Relaxed point defects in HfGe (Fm-3m)

Each is one defect in a periodic cell, named by the atoms that it adds and removes. Nearby atoms may have rearranged, and its site needn't be the most stable one. Unless it was free, the lattice is the bulk crystal's, which may come from another functional.

Ga in place of one Hf atom (GaGe27Hf26), relaxed in r2SCAN:
54
Lattice="-8.125 0 8.125 0 -8.125 8.125 16.2501 16.2501 -16.2501" pbc="T T T"
Ge 13.545 13.545 -13.545
Hf 10.834 10.834 -10.834
Ge 13.545 10.83 -10.83
Ge 10.83 13.545 -10.83
Hf 13.541 13.541 -10.834
Ge 8.125 8.125 -8.125
Hf 10.845 8.125 -8.125
Ge 13.563 8.125 -8.125
Hf 8.125 10.845 -8.125
Ge 10.829 10.829 -8.125
Ge 8.125 13.563 -8.125
Hf 5.416 5.416 -5.416
Ge 8.125 5.421 -5.421
Hf 10.834 5.416 -5.416
Ge 5.421 8.125 -5.421
Hf 8.125 8.125 -5.405
Ge 10.829 8.125 -5.421
Hf 5.416 10.834 -5.416
Ge 8.125 10.829 -5.421
Ge 2.705 2.705 -2.705
Hf 5.416 2.709 -2.709
Ge 8.125 2.704 -2.704
Hf 2.709 5.416 -2.709
Ge 5.42 5.42 -2.705
Hf 8.125 5.413 -2.713
Ge 2.704 8.125 -2.704
Hf 5.413 8.125 -2.713
Ge 8.125 8.125 -2.687
Ga 0 0 0
Ge 2.687 0 0
Hf 5.405 0 0
Ge 0 2.687 0
Hf 2.713 2.713 0
Ge 5.421 2.704 0
Hf 0 5.405 0
Ge 2.704 5.421 0
Hf 5.413 5.413 0
Hf 0 -2.713 2.713
Ge 2.705 -2.705 2.705
Hf -2.713 0 2.713
Ge 0 0 2.687
Hf 2.713 0 2.713
Ge -2.705 2.705 2.705
Hf 0 2.713 2.713
Ge 2.705 2.705 2.705
Hf 0 -5.413 5.413
Ge 0 -2.704 5.421
Hf -5.413 0 5.413
Ge -2.704 0 5.421
Hf 0 0 5.405
Hf -2.713 -5.413 8.125
Hf -5.413 -2.713 8.125
Ge -2.704 -2.704 8.125
Hf -5.416 -5.416 10.834

Ga in place of one Ge atom (GaGe26Hf27), relaxed in r2SCAN:
54
Lattice="-8.125 0 8.125 0 -8.125 8.125 16.2501 16.2501 -16.2501" pbc="T T T"
Ge 13.547 13.545 -13.54
Hf 10.838 10.836 -10.815
Ge 13.547 10.836 -10.831
Ge 10.838 13.545 -10.831
Ge 8.128 8.126 -8.125
Hf 10.838 8.126 -8.125
Ge 13.548 8.126 -8.125
Hf 8.128 10.836 -8.125
Ge 10.838 10.836 -8.126
Ge 8.128 13.546 -8.125
Hf 5.423 5.421 -5.415
Ge 8.129 5.42 -5.415
Hf 10.838 5.436 -5.415
Ge 5.422 8.127 -5.415
Hf 8.128 8.126 -5.415
Ge 10.838 8.125 -5.415
Hf 5.438 10.836 -5.415
Ge 8.128 10.836 -5.415
Ge 2.713 2.711 -2.704
Hf 5.423 2.711 -2.705
Ge 8.129 2.711 -2.706
Hf 2.713 5.421 -2.705
Ge 5.424 5.421 -2.705
Hf 8.133 5.417 -2.709
Ge 2.713 8.127 -2.706
Hf 5.419 8.131 -2.71
Ge 8.128 8.126 -2.705
Hf 0.008 0.005 0.004
Ge 2.713 0.002 0.001
Hf 5.419 0.005 0.005
Ge 0.004 2.711 0.001
Hf 2.713 2.711 -0.015
Ge 5.422 2.711 0.001
Hf 0.008 5.417 0.005
Ge 2.713 5.42 0.001
Hf 5.419 5.416 0.005
Hf 0.003 -2.704 2.71
Ge 2.713 -2.703 2.71
Hf -2.702 0.001 2.71
Ge 0.004 0.002 2.71
Hf 2.713 -0.014 2.71
Ge -2.701 2.711 2.71
Hf -0.011 2.711 2.71
Ga 2.713 2.711 2.71
Hf 0.003 -5.414 5.42
Hf -2.706 -2.709 5.416
Ge 0.003 -2.704 5.42
Hf -5.412 0.001 5.42
Ge -2.702 0.001 5.42
Hf 0.008 0.005 5.416
Hf -2.702 -5.414 8.125
Hf -5.412 -2.704 8.125
Ge -2.702 -2.704 8.125
Hf -5.412 -5.414 10.835
